Relaxed structures from a DFT study of these cases:
- a 2-atom Co cluster on bare β-Si3N4(0001)
- a single Co adatom on bare β-Si3N4(0001)
- a 3-atom Co cluster on bare β-Si3N4(0001)
- a 4-atom Co cluster on bare β-Si3N4(0001)
- a 5-atom Co cluster on bare β-Si3N4(0001)
- a 6-atom Co cluster on bare β-Si3N4(0001)

They can include metastable forms and reference structures, such as a clean host or a free molecule. Learned potentials proposed many of the starting structures, and made any amorphous part.

A slab (Co4H18N60Si45, net moment 10 μB), relaxed in r2SCAN+rVV10 with the first 60 atoms held:
127
Lattice="13.1581 0 0 -6.5791 11.3953 0 0 0 25.8" pbc="T T F"
H 10.907 0.976 2
H 6.859 1.36 2
H 1.971 1.461 2
H 4.328 4.775 2
H 0.28 5.159 2
H 8.55 5.26 2
H -2.251 8.573 2
H 6.859 8.957 2
H 1.971 9.058 2
H 4.547 1.866 2.36
H -0.658 2.726 2.36
H 9.269 3.005 2.36
H -2.032 5.664 2.36
H 5.922 6.525 2.36
H 2.69 6.803 2.36
H 4.547 9.463 2.36
H -0.657 10.323 2.36
H -3.889 10.601 2.36
N 8.772 0 3.197
Si 10.487 0.212 3.197
Si 7.731 1.379 3.197
Si 1.52 2.207 3.197
N -0.204 2.392 3.197
N 4.609 2.426 3.197
N 8.752 2.779 3.197
N 2.193 3.798 3.197
Si 3.908 4.011 3.197
Si 1.152 5.177 3.197
Si 8.099 6.006 3.197
N -1.97 6.225 3.197
N 6.376 6.19 3.197
N 2.173 6.577 3.197
N -4.386 7.597 3.197
Si -2.672 7.809 3.197
Si 7.731 8.975 3.197
Si 1.52 9.804 3.197
N -0.204 9.989 3.197
N 4.609 10.023 3.197
N -4.406 10.375 3.197
N 4.386 0 4.649
N 10.985 1.02 4.649
N 1.97 1.372 4.649
N 6.782 1.406 4.649
Si 5.059 1.591 4.649
Si -1.152 2.42 4.649
Si 9.251 3.586 4.649
N -2.193 3.798 4.649
N 4.406 4.818 4.649
N 0.203 5.205 4.649
N 8.549 5.171 4.649
Si -1.52 5.39 4.649
Si 5.427 6.218 4.649
Si 2.672 7.384 4.649
N 4.386 7.597 4.649
N -2.173 8.617 4.649
N 1.97 8.969 4.649
N 6.782 9.003 4.649
Si 5.059 9.188 4.649
Si -1.152 10.017 4.649
Si -3.908 11.183 4.649
N 8.771 0.013 6.132
Si 10.495 0.194 6.102
Si 7.748 1.415 6.077
Si 1.496 2.199 6.105
N -0.224 2.401 6.094
N 4.656 2.413 6.117
N 8.745 2.828 6.12
N 2.204 3.786 6.137
Si 3.929 3.98 6.078
Si 1.163 5.184 6.075
Si 8.058 6.003 6.079
N -1.926 6.233 6.106
N 6.335 6.161 6.122
N 2.146 6.611 6.108
N 8.756 7.591 6.135
Si -2.671 7.796 6.074
Si 7.744 9.003 6.104
Si 1.506 9.807 6.075
N -0.217 9.942 6.105
N 4.609 10.003 6.093
N -4.382 10.385 6.094
N 0.218 5.086 7.544
N -2.279 8.657 7.539
N 2.061 9.041 7.547
N 4.44 0.001 7.566
N 11.02 0.996 7.55
N 1.909 1.326 7.55
N 6.836 1.355 7.56
Si 5.108 1.585 7.638
Si -1.201 2.48 7.551
Si 9.231 3.632 7.645
N -2.214 3.843 7.592
N 4.326 4.802 7.564
N 8.568 5.245 7.563
Si -1.503 5.42 7.634
Si 5.395 6.181 7.648
Si 2.644 7.387 7.635
N 4.367 7.57 7.596
Si 5.041 9.133 7.557
N 6.798 9.094 7.563
Si -1.14 9.988 7.628
Si -3.827 11.184 7.561
Co 13.025 0.048 8.218
Si 7.99 1.444 8.804
Si 3.822 3.743 8.801
Si 1.388 5.189 8.772
Si 7.907 6.207 8.803
Si -2.77 7.601 8.776
Si 1.373 9.996 8.773
N -0.223 2.252 8.923
N 4.729 10.099 8.921
N 4.605 2.364 9.037
N 8.805 2.805 9.042
N -1.954 6.242 9.023
N 6.322 6.215 9.045
N 2.161 6.572 9.019
N -0.21 9.966 9.022
N -4.365 10.399 8.965
Si 7.688 9.112 9.149
Si 10.603 0.252 9.176
Si 1.465 2.05 9.151
N 8.805 0.005 9.272
N 2.165 3.738 9.267
N 8.742 7.633 9.271
Co 1.423 0.019 10.361
Co 12.382 1.173 10.401
Co 5.991 10.217 10.357

A slab (Co4H18N60Si45, net moment 10 μB), relaxed in r2SCAN+rVV10 with the first 60 atoms held:
127
Lattice="13.1581 0 0 -6.5791 11.3953 0 0 0 25.8" pbc="T T F"
H 10.907 0.976 2
H 6.859 1.36 2
H 1.971 1.461 2
H 4.328 4.775 2
H 0.28 5.159 2
H 8.55 5.26 2
H -2.251 8.573 2
H 6.859 8.957 2
H 1.971 9.058 2
H 4.547 1.866 2.36
H -0.658 2.726 2.36
H 9.269 3.005 2.36
H -2.032 5.664 2.36
H 5.922 6.525 2.36
H 2.69 6.803 2.36
H 4.547 9.463 2.36
H -0.657 10.323 2.36
H -3.889 10.601 2.36
N 8.772 0 3.197
Si 10.487 0.212 3.197
Si 7.731 1.379 3.197
Si 1.52 2.207 3.197
N -0.204 2.392 3.197
N 4.609 2.426 3.197
N 8.752 2.779 3.197
N 2.193 3.798 3.197
Si 3.908 4.011 3.197
Si 1.152 5.177 3.197
Si 8.099 6.006 3.197
N -1.97 6.225 3.197
N 6.376 6.19 3.197
N 2.173 6.577 3.197
N -4.386 7.597 3.197
Si -2.672 7.809 3.197
Si 7.731 8.975 3.197
Si 1.52 9.804 3.197
N -0.204 9.989 3.197
N 4.609 10.023 3.197
N -4.406 10.375 3.197
N 4.386 0 4.649
N 10.985 1.02 4.649
N 1.97 1.372 4.649
N 6.782 1.406 4.649
Si 5.059 1.591 4.649
Si -1.152 2.42 4.649
Si 9.251 3.586 4.649
N -2.193 3.798 4.649
N 4.406 4.818 4.649
N 0.203 5.205 4.649
N 8.549 5.171 4.649
Si -1.52 5.39 4.649
Si 5.427 6.218 4.649
Si 2.672 7.384 4.649
N 4.386 7.597 4.649
N -2.173 8.617 4.649
N 1.97 8.969 4.649
N 6.782 9.003 4.649
Si 5.059 9.188 4.649
Si -1.152 10.017 4.649
Si -3.908 11.183 4.649
Si 10.488 0.199 6.074
Si 7.74 1.401 6.104
Si 1.506 2.213 6.074
N -0.219 2.35 6.107
N 4.609 2.405 6.093
N 8.77 2.79 6.093
N 2.194 3.814 6.133
Si 3.921 3.991 6.104
Si 1.168 5.213 6.078
Si 8.075 6.004 6.104
N -1.923 6.207 6.12
N 6.357 6.201 6.093
N 2.165 6.626 6.12
N -4.373 7.588 6.134
Si -2.649 7.777 6.078
Si 7.742 8.984 6.075
Si 1.48 9.8 6.078
N -0.242 9.957 6.12
N 4.653 10.031 6.107
N -4.435 10.41 6.107
N 2.179 11.389 6.134
N 10.875 1.063 7.544
N 2.062 1.445 7.543
N 6.8 8.887 7.544
Si 5.034 1.528 7.555
N 6.786 1.475 7.553
Si -1.139 2.391 7.633
Si 9.318 3.595 7.555
N -2.151 3.795 7.59
N 4.463 4.78 7.554
N 0.256 5.148 7.562
N 8.489 5.14 7.553
Si -1.473 5.382 7.645
Si 5.386 6.271 7.555
Si 2.654 7.429 7.645
N 4.368 7.635 7.59
N -2.249 8.6 7.562
N 1.993 9.043 7.562
Si 5.077 9.213 7.633
Si -1.182 9.98 7.644
Si -3.938 11.187 7.633
N -2.217 11.36 7.589
Co 6.585 3.806 8.195
Si 1.382 2.4 8.773
Si 1.418 5.239 8.803
Si -2.751 7.548 8.803
Si -5.191 8.999 8.773
Si 1.332 10.004 8.803
Si 3.809 11.392 8.773
N 4.711 2.469 8.932
N 8.658 2.848 8.93
N 6.364 6.073 8.93
N -0.202 2.372 9.022
N -1.972 6.166 9.041
N 2.224 6.605 9.041
N -0.253 10.02 9.041
N 4.625 10.034 9.022
N -4.423 10.385 9.022
Si 7.642 1.487 9.166
Si 4.045 4.031 9.166
Si 8.05 5.877 9.167
N 8.745 0.039 9.27
N 2.239 3.803 9.27
N 8.753 7.556 9.27
Co 5.946 2.559 10.377
Co 7.966 3.873 10.38
Co 5.825 4.957 10.376

A slab (Co4H18N60Si45, net moment 8 μB), relaxed in PBEsol with the first 60 atoms held:
127
Lattice="13.1581 0 0 -6.5791 11.3953 0 0 0 25.8" pbc="T T F"
H 10.907 0.976 2
H 6.859 1.36 2
H 1.971 1.461 2
H 4.328 4.775 2
H 0.28 5.159 2
H 8.55 5.26 2
H -2.251 8.573 2
H 6.859 8.957 2
H 1.971 9.058 2
H 4.547 1.866 2.36
H -0.658 2.726 2.36
H 9.269 3.005 2.36
H -2.032 5.664 2.36
H 5.922 6.525 2.36
H 2.69 6.803 2.36
H 4.547 9.463 2.36
H -0.657 10.323 2.36
H -3.889 10.601 2.36
N 8.772 0 3.197
Si 10.487 0.212 3.197
Si 7.731 1.379 3.197
Si 1.52 2.207 3.197
N -0.204 2.392 3.197
N 4.609 2.426 3.197
N 8.752 2.779 3.197
N 2.193 3.798 3.197
Si 3.908 4.011 3.197
Si 1.152 5.177 3.197
Si 8.099 6.006 3.197
N -1.97 6.225 3.197
N 6.376 6.19 3.197
N 2.173 6.577 3.197
N -4.386 7.597 3.197
Si -2.672 7.809 3.197
Si 7.731 8.975 3.197
Si 1.52 9.804 3.197
N -0.204 9.989 3.197
N 4.609 10.023 3.197
N -4.406 10.375 3.197
N 4.386 0 4.649
N 10.985 1.02 4.649
N 1.97 1.372 4.649
N 6.782 1.406 4.649
Si 5.059 1.591 4.649
Si -1.152 2.42 4.649
Si 9.251 3.586 4.649
N -2.193 3.798 4.649
N 4.406 4.818 4.649
N 0.203 5.205 4.649
N 8.549 5.171 4.649
Si -1.52 5.39 4.649
Si 5.427 6.218 4.649
Si 2.672 7.384 4.649
N 4.386 7.597 4.649
N -2.173 8.617 4.649
N 1.97 8.969 4.649
N 6.782 9.003 4.649
Si 5.059 9.188 4.649
Si -1.152 10.017 4.649
Si -3.908 11.183 4.649
N 8.784 0.004 6.136
Si 10.51 0.195 6.09
Si 7.741 1.395 6.082
Si 1.471 2.213 6.081
N -0.251 2.343 6.133
N 4.641 2.422 6.119
N 8.723 2.819 6.114
N 2.185 3.795 6.148
Si 3.911 4.006 6.088
Si 1.15 5.21 6.126
Si 8.078 5.994 6.086
N -1.967 6.188 6.104
N 6.355 6.159 6.114
N 2.186 6.602 6.11
N 8.759 7.6 6.142
Si -2.663 7.761 6.081
Si 7.743 9.002 6.088
Si 1.522 9.805 6.115
N -0.201 10.016 6.076
N 4.67 10.021 6.127
N -4.417 10.427 6.125
N 6.784 1.296 7.548
N -2.171 8.596 7.48
Si -1.176 10.004 7.49
N 10.877 1.007 7.586
N 1.969 1.444 7.582
N 10.949 3.776 7.615
N 4.326 4.866 7.56
N 0.217 5.183 7.578
N 8.634 5.223 7.557
Si -1.519 5.358 7.603
Si 5.44 6.23 7.644
Si 2.71 7.432 7.582
N 4.428 7.631 7.573
N 1.917 8.998 7.587
N 6.867 9.044 7.608
Si -3.943 11.251 7.605
N 4.366 0.023 7.667
Si 5.079 1.645 7.653
Si -1.191 2.382 7.673
Si 9.233 3.569 7.653
Si 5.103 9.216 7.671
Si 7.953 1.358 8.795
Si 1.303 2.448 8.817
Si 3.777 3.82 8.791
Si 8 6.215 8.784
Si -5.123 9.013 8.843
Si 3.771 11.32 8.816
N 4.573 2.432 9.049
N 8.749 2.74 9.04
N -1.954 6.237 9.011
N 6.405 6.275 9.029
N 2.25 6.612 8.996
N -0.386 10.072 9.04
N -0.279 2.379 9.091
Si 1.081 5.365 9.12
Si -2.467 7.878 9.077
N 4.63 9.983 9.089
N -4.191 10.37 9.086
Si 1.343 9.6 9.165
N 2.137 3.869 9.308
N -4.277 7.609 9.305
N 2.111 11.284 9.314
Co -2.297 10.293 9.581
Co -0.648 6.426 10.325
Co 1.287 7.55 10.276
Co -0.731 8.725 10.304

A slab (Co4H18N60Si45, net moment 8 μB), relaxed in rev-vdW-DF2 with the first 60 atoms held:
127
Lattice="13.1581 0 0 -6.5791 11.3953 0 0 0 25.8" pbc="T T F"
H 10.907 0.976 2
H 6.859 1.36 2
H 1.971 1.461 2
H 4.328 4.775 2
H 0.28 5.159 2
H 8.55 5.26 2
H -2.251 8.573 2
H 6.859 8.957 2
H 1.971 9.058 2
H 4.547 1.866 2.36
H -0.658 2.726 2.36
H 9.269 3.005 2.36
H -2.032 5.664 2.36
H 5.922 6.525 2.36
H 2.69 6.803 2.36
H 4.547 9.463 2.36
H -0.657 10.323 2.36
H -3.889 10.601 2.36
N 8.772 0 3.197
Si 10.487 0.212 3.197
Si 7.731 1.379 3.197
Si 1.52 2.207 3.197
N -0.204 2.392 3.197
N 4.609 2.426 3.197
N 8.752 2.779 3.197
N 2.193 3.798 3.197
Si 3.908 4.011 3.197
Si 1.152 5.177 3.197
Si 8.099 6.006 3.197
N -1.97 6.225 3.197
N 6.376 6.19 3.197
N 2.173 6.577 3.197
N -4.386 7.597 3.197
Si -2.672 7.809 3.197
Si 7.731 8.975 3.197
Si 1.52 9.804 3.197
N -0.204 9.989 3.197
N 4.609 10.023 3.197
N -4.406 10.375 3.197
N 4.386 0 4.649
N 10.985 1.02 4.649
N 1.97 1.372 4.649
N 6.782 1.406 4.649
Si 5.059 1.591 4.649
Si -1.152 2.42 4.649
Si 9.251 3.586 4.649
N -2.193 3.798 4.649
N 4.406 4.818 4.649
N 0.203 5.205 4.649
N 8.549 5.171 4.649
Si -1.52 5.39 4.649
Si 5.427 6.218 4.649
Si 2.672 7.384 4.649
N 4.386 7.597 4.649
N -2.173 8.617 4.649
N 1.97 8.969 4.649
N 6.782 9.003 4.649
Si 5.059 9.188 4.649
Si -1.152 10.017 4.649
Si -3.908 11.183 4.649
N 8.783 0 6.136
Si 10.51 0.193 6.095
Si 7.742 1.394 6.087
Si 1.471 2.214 6.087
N -0.252 2.344 6.137
N 4.644 2.421 6.124
N 8.723 2.82 6.121
N 2.184 3.796 6.148
Si 3.912 4.005 6.093
Si 1.15 5.212 6.131
Si 8.077 5.995 6.091
N -1.961 6.191 6.112
N 6.352 6.157 6.121
N 2.187 6.605 6.115
N 8.761 7.599 6.14
Si -2.66 7.766 6.089
Si 7.744 9.001 6.093
Si 1.518 9.799 6.124
N -0.206 10.009 6.086
N 4.671 10.019 6.132
N -4.417 10.426 6.13
N -2.182 8.599 7.501
Si -1.178 10.006 7.508
N 10.879 1.004 7.596
N 6.792 1.295 7.561
N 1.966 1.444 7.59
N 10.949 3.778 7.62
N 4.328 4.854 7.573
N 0.222 5.187 7.592
N 8.627 5.229 7.569
Si -1.516 5.36 7.616
Si 2.71 7.43 7.595
N 4.429 7.629 7.581
N 1.914 8.995 7.604
N 6.869 9.04 7.616
Si -3.942 11.251 7.613
N 4.365 0.024 7.658
Si 5.086 1.639 7.659
Si -1.193 2.38 7.68
Si 9.23 3.578 7.663
Si 5.436 6.221 7.656
Si 5.106 9.214 7.679
Si 7.943 1.371 8.828
Si 3.799 3.818 8.826
Si 7.995 6.199 8.82
Si 3.787 11.332 8.849
Si 1.308 2.423 8.85
Si -5.144 9.025 8.877
N -1.962 6.224 9.035
N 6.396 6.264 9.05
N 2.266 6.598 9.011
N -0.282 2.381 9.104
N 4.586 2.42 9.067
N 8.747 2.753 9.058
Si 1.099 5.352 9.132
Si -2.475 7.861 9.09
N 4.636 9.982 9.103
N -0.384 10.053 9.058
N -4.209 10.383 9.103
Si 1.35 9.602 9.193
N 2.148 3.851 9.32
N -4.29 7.613 9.319
N 2.118 11.296 9.33
Co -2.303 10.312 9.664
Co 1.317 7.54 10.33
Co -0.743 8.693 10.338
Co -0.635 6.369 10.371

A slab (Co4H18N60Si45, net moment 10 μB), relaxed in PBEsol with the first 60 atoms held:
127
Lattice="13.1581 0 0 -6.5791 11.3953 0 0 0 25.8" pbc="T T F"
H 10.907 0.976 2
H 6.859 1.36 2
H 1.971 1.461 2
H 4.328 4.775 2
H 0.28 5.159 2
H 8.55 5.26 2
H -2.251 8.573 2
H 6.859 8.957 2
H 1.971 9.058 2
H 4.547 1.866 2.36
H -0.658 2.726 2.36
H 9.269 3.005 2.36
H -2.032 5.664 2.36
H 5.922 6.525 2.36
H 2.69 6.803 2.36
H 4.547 9.463 2.36
H -0.657 10.323 2.36
H -3.889 10.601 2.36
N 8.772 0 3.197
Si 10.487 0.212 3.197
Si 7.731 1.379 3.197
Si 1.52 2.207 3.197
N -0.204 2.392 3.197
N 4.609 2.426 3.197
N 8.752 2.779 3.197
N 2.193 3.798 3.197
Si 3.908 4.011 3.197
Si 1.152 5.177 3.197
Si 8.099 6.006 3.197
N -1.97 6.225 3.197
N 6.376 6.19 3.197
N 2.173 6.577 3.197
N -4.386 7.597 3.197
Si -2.672 7.809 3.197
Si 7.731 8.975 3.197
Si 1.52 9.804 3.197
N -0.204 9.989 3.197
N 4.609 10.023 3.197
N -4.406 10.375 3.197
N 4.386 0 4.649
N 10.985 1.02 4.649
N 1.97 1.372 4.649
N 6.782 1.406 4.649
Si 5.059 1.591 4.649
Si -1.152 2.42 4.649
Si 9.251 3.586 4.649
N -2.193 3.798 4.649
N 4.406 4.818 4.649
N 0.203 5.205 4.649
N 8.549 5.171 4.649
Si -1.52 5.39 4.649
Si 5.427 6.218 4.649
Si 2.672 7.384 4.649
N 4.386 7.597 4.649
N -2.173 8.617 4.649
N 1.97 8.969 4.649
N 6.782 9.003 4.649
Si 5.059 9.188 4.649
Si -1.152 10.017 4.649
Si -3.908 11.183 4.649
N 8.769 0.014 6.149
Si 10.495 0.199 6.108
Si 7.743 1.414 6.087
Si 1.498 2.19 6.114
N -0.221 2.407 6.097
N 4.658 2.416 6.122
N 8.744 2.829 6.127
Si 3.929 3.985 6.087
Si 1.158 5.18 6.085
Si 8.06 5.999 6.088
N -1.928 6.236 6.111
N 6.333 6.16 6.13
N 2.147 6.608 6.114
Si -2.673 7.802 6.082
Si 7.74 9.005 6.111
Si 1.512 9.804 6.084
N -0.214 9.939 6.11
N 4.607 10.006 6.096
N -4.377 10.38 6.098
N 2.204 3.783 6.156
N 8.753 7.59 6.152
N -2.279 8.67 7.546
N 4.444 0.004 7.563
N 11.012 1.006 7.559
N 1.902 1.307 7.563
N 6.831 1.358 7.574
Si 5.099 1.592 7.648
Si -1.198 2.487 7.553
N -2.216 3.849 7.604
N 4.322 4.808 7.578
N 0.206 5.076 7.554
N 8.568 5.24 7.578
Si -1.515 5.433 7.645
Si 2.648 7.374 7.645
N 4.372 7.576 7.61
N 2.074 9.036 7.559
Si 5.042 9.149 7.567
N 6.804 9.112 7.581
Si -1.13 9.996 7.636
Si -3.826 11.164 7.577
Si 9.229 3.624 7.658
Si 5.402 6.185 7.663
Co 12.967 0.09 8.323
Si 7.994 1.436 8.819
Si 3.802 3.74 8.812
Si 1.386 5.174 8.78
Si 7.907 6.217 8.817
Si -2.781 7.616 8.79
Si 1.382 10.002 8.782
N -0.23 2.216 8.936
N 4.738 10.119 8.941
N -1.965 6.247 9.046
N 2.174 6.557 9.04
N -0.207 9.98 9.044
N -4.287 10.372 9.018
N 4.584 2.351 9.061
N 8.829 2.793 9.071
N 6.316 6.229 9.076
Si 10.613 0.286 9.207
Si 1.472 2.01 9.174
Si 7.688 9.13 9.167
N 8.817 0.004 9.315
N 2.145 3.717 9.302
N 8.733 7.645 9.307
Co -5.202 11.377 10.306
Co 12.426 1.124 10.412
Co 6.006 10.214 10.359

A slab (Co4H18N60Si45, net moment 10 μB), relaxed in rev-vdW-DF2 with the first 60 atoms held:
127
Lattice="13.1581 0 0 -6.5791 11.3953 0 0 0 25.8" pbc="T T F"
H 10.907 0.976 2
H 6.859 1.36 2
H 1.971 1.461 2
H 4.328 4.775 2
H 0.28 5.159 2
H 8.55 5.26 2
H -2.251 8.573 2
H 6.859 8.957 2
H 1.971 9.058 2
H 4.547 1.866 2.36
H -0.658 2.726 2.36
H 9.269 3.005 2.36
H -2.032 5.664 2.36
H 5.922 6.525 2.36
H 2.69 6.803 2.36
H 4.547 9.463 2.36
H -0.657 10.323 2.36
H -3.889 10.601 2.36
N 8.772 0 3.197
Si 10.487 0.212 3.197
Si 7.731 1.379 3.197
Si 1.52 2.207 3.197
N -0.204 2.392 3.197
N 4.609 2.426 3.197
N 8.752 2.779 3.197
N 2.193 3.798 3.197
Si 3.908 4.011 3.197
Si 1.152 5.177 3.197
Si 8.099 6.006 3.197
N -1.97 6.225 3.197
N 6.376 6.19 3.197
N 2.173 6.577 3.197
N -4.386 7.597 3.197
Si -2.672 7.809 3.197
Si 7.731 8.975 3.197
Si 1.52 9.804 3.197
N -0.204 9.989 3.197
N 4.609 10.023 3.197
N -4.406 10.375 3.197
N 4.386 0 4.649
N 10.985 1.02 4.649
N 1.97 1.372 4.649
N 6.782 1.406 4.649
Si 5.059 1.591 4.649
Si -1.152 2.42 4.649
Si 9.251 3.586 4.649
N -2.193 3.798 4.649
N 4.406 4.818 4.649
N 0.203 5.205 4.649
N 8.549 5.171 4.649
Si -1.52 5.39 4.649
Si 5.427 6.218 4.649
Si 2.672 7.384 4.649
N 4.386 7.597 4.649
N -2.173 8.617 4.649
N 1.97 8.969 4.649
N 6.782 9.003 4.649
Si 5.059 9.188 4.649
Si -1.152 10.017 4.649
Si -3.908 11.183 4.649
N 8.771 0.014 6.147
Si 10.498 0.2 6.115
Si 7.743 1.415 6.092
Si 1.497 2.189 6.12
N -0.225 2.403 6.105
N 4.658 2.414 6.128
N 8.745 2.83 6.132
Si 3.93 3.984 6.093
Si 1.159 5.181 6.09
Si 8.059 5.999 6.094
N -1.925 6.234 6.118
N 6.332 6.161 6.135
N 2.147 6.611 6.121
N 8.753 7.591 6.15
Si -2.671 7.8 6.087
Si 7.738 9.005 6.117
Si 1.51 9.804 6.089
N -0.217 9.94 6.117
N 4.611 10.004 6.104
N -4.378 10.383 6.105
N 2.203 3.782 6.155
N 4.442 0.003 7.575
N 11.008 1.006 7.574
N 1.903 1.314 7.579
N 6.833 1.36 7.583
Si -1.197 2.486 7.569
N -2.216 3.849 7.614
N 4.325 4.804 7.587
N 0.216 5.082 7.566
N 8.565 5.242 7.587
N 4.371 7.576 7.617
N -2.279 8.66 7.559
N 2.064 9.041 7.571
Si 5.043 9.148 7.581
N 6.805 9.104 7.596
Si -1.135 9.989 7.648
Si -3.829 11.166 7.589
Si 5.102 1.591 7.657
Si 9.227 3.627 7.668
Si -1.506 5.431 7.656
Si 5.401 6.183 7.672
Si 2.644 7.383 7.656
Co 12.985 0.089 8.334
Si 3.823 3.754 8.846
Si 1.376 5.19 8.816
Si -2.762 7.616 8.824
Si 1.375 9.985 8.818
Si 7.973 1.445 8.852
Si 7.91 6.195 8.851
N -0.226 2.234 8.958
N 4.726 10.11 8.961
N -4.298 10.372 9.029
N 4.595 2.354 9.076
N 8.819 2.801 9.086
N -1.95 6.24 9.066
N 6.314 6.222 9.09
N 2.171 6.574 9.06
N -0.219 9.971 9.063
Si 10.599 0.277 9.223
Si 1.477 2.027 9.197
Si 7.693 9.116 9.189
N 8.801 0.004 9.326
N 2.157 3.733 9.316
N 8.742 7.63 9.323
Co 12.395 1.14 10.449
Co 6.005 10.199 10.398
Co -5.185 11.39 10.356

A slab (Co5H18N60Si45, net moment 11 μB), relaxed in r2SCAN+rVV10 with the first 60 atoms held:
128
Lattice="13.1581 0 0 -6.5791 11.3953 0 0 0 25.8" pbc="T T F"
H 10.907 0.976 2
H 6.859 1.36 2
H 1.971 1.461 2
H 4.328 4.775 2
H 0.28 5.159 2
H 8.55 5.26 2
H -2.251 8.573 2
H 6.859 8.957 2
H 1.971 9.058 2
H 4.547 1.866 2.36
H -0.658 2.726 2.36
H 9.269 3.005 2.36
H -2.032 5.664 2.36
H 5.922 6.525 2.36
H 2.69 6.803 2.36
H 4.547 9.463 2.36
H -0.657 10.323 2.36
H -3.889 10.601 2.36
N 8.772 0 3.197
Si 10.487 0.212 3.197
Si 7.731 1.379 3.197
Si 1.52 2.207 3.197
N -0.204 2.392 3.197
N 4.609 2.426 3.197
N 8.752 2.779 3.197
N 2.193 3.798 3.197
Si 3.908 4.011 3.197
Si 1.152 5.177 3.197
Si 8.099 6.006 3.197
N -1.97 6.225 3.197
N 6.376 6.19 3.197
N 2.173 6.577 3.197
N -4.386 7.597 3.197
Si -2.672 7.809 3.197
Si 7.731 8.975 3.197
Si 1.52 9.804 3.197
N -0.204 9.989 3.197
N 4.609 10.023 3.197
N -4.406 10.375 3.197
N 4.386 0 4.649
N 10.985 1.02 4.649
N 1.97 1.372 4.649
N 6.782 1.406 4.649
Si 5.059 1.591 4.649
Si -1.152 2.42 4.649
Si 9.251 3.586 4.649
N -2.193 3.798 4.649
N 4.406 4.818 4.649
N 0.203 5.205 4.649
N 8.549 5.171 4.649
Si -1.52 5.39 4.649
Si 5.427 6.218 4.649
Si 2.672 7.384 4.649
N 4.386 7.597 4.649
N -2.173 8.617 4.649
N 1.97 8.969 4.649
N 6.782 9.003 4.649
Si 5.059 9.188 4.649
Si -1.152 10.017 4.649
Si -3.908 11.183 4.649
Si 10.492 0.173 6.074
Si 7.727 1.394 6.087
Si 1.486 2.209 6.077
N -0.244 2.363 6.114
N 4.635 2.41 6.101
N 8.733 2.82 6.116
N 2.174 3.791 6.112
Si 3.903 3.963 6.057
Si 1.175 5.21 6.104
Si 8.114 6.028 6.069
N -1.978 6.213 6.085
N 6.393 6.184 6.07
N 2.202 6.602 6.104
N -4.375 7.615 6.121
Si -2.648 7.816 6.125
Si 7.756 9.013 6.074
Si 1.474 9.791 6.122
N -0.244 9.984 6.115
N 4.662 10.003 6.124
N -4.429 10.438 6.126
N 2.192 11.391 6.136
N 4.349 4.844 7.44
Si -1.481 5.396 7.526
Si 5.435 6.161 7.497
N 4.349 0.051 7.605
N 10.927 0.984 7.565
N 6.793 1.346 7.561
N 1.919 1.453 7.586
Si -1.196 2.369 7.59
Si 9.194 3.604 7.642
N 10.95 3.788 7.624
N 8.525 5.234 7.576
N 0.255 5.279 7.551
Si 2.695 7.429 7.564
N 4.436 7.59 7.64
N -2.204 8.585 7.599
N 6.849 8.911 7.559
N 1.973 8.988 7.568
Si 5.134 9.2 7.646
Si -1.214 10.043 7.607
Si 5.046 1.646 7.666
Si -3.938 11.242 7.663
Si 7.972 1.388 8.786
Si 1.354 2.493 8.803
Si 7.883 6.206 8.821
Si -5.144 9.044 8.804
Si 3.825 11.316 8.806
Si 3.884 4.021 8.907
N -0.283 2.544 9.042
N 4.56 2.535 8.997
N 8.775 2.771 9.036
N -2.037 6.071 8.988
N 6.251 6.157 9.044
N 2.423 6.548 9.04
N -0.247 10.046 8.991
Si 1.404 9.658 9.145
N 4.678 9.976 9.059
N -4.406 10.438 9.061
Si 1.089 5.371 9.157
Si -2.494 7.744 9.165
N 2.151 3.903 9.264
N 8.772 7.583 9.301
N 2.186 11.342 9.273
Co 4.303 6.457 9.62
Co -1.366 4.148 9.696
Co -0.595 6.427 10.243
Co 1.368 7.678 10.344
Co -0.732 8.787 10.333
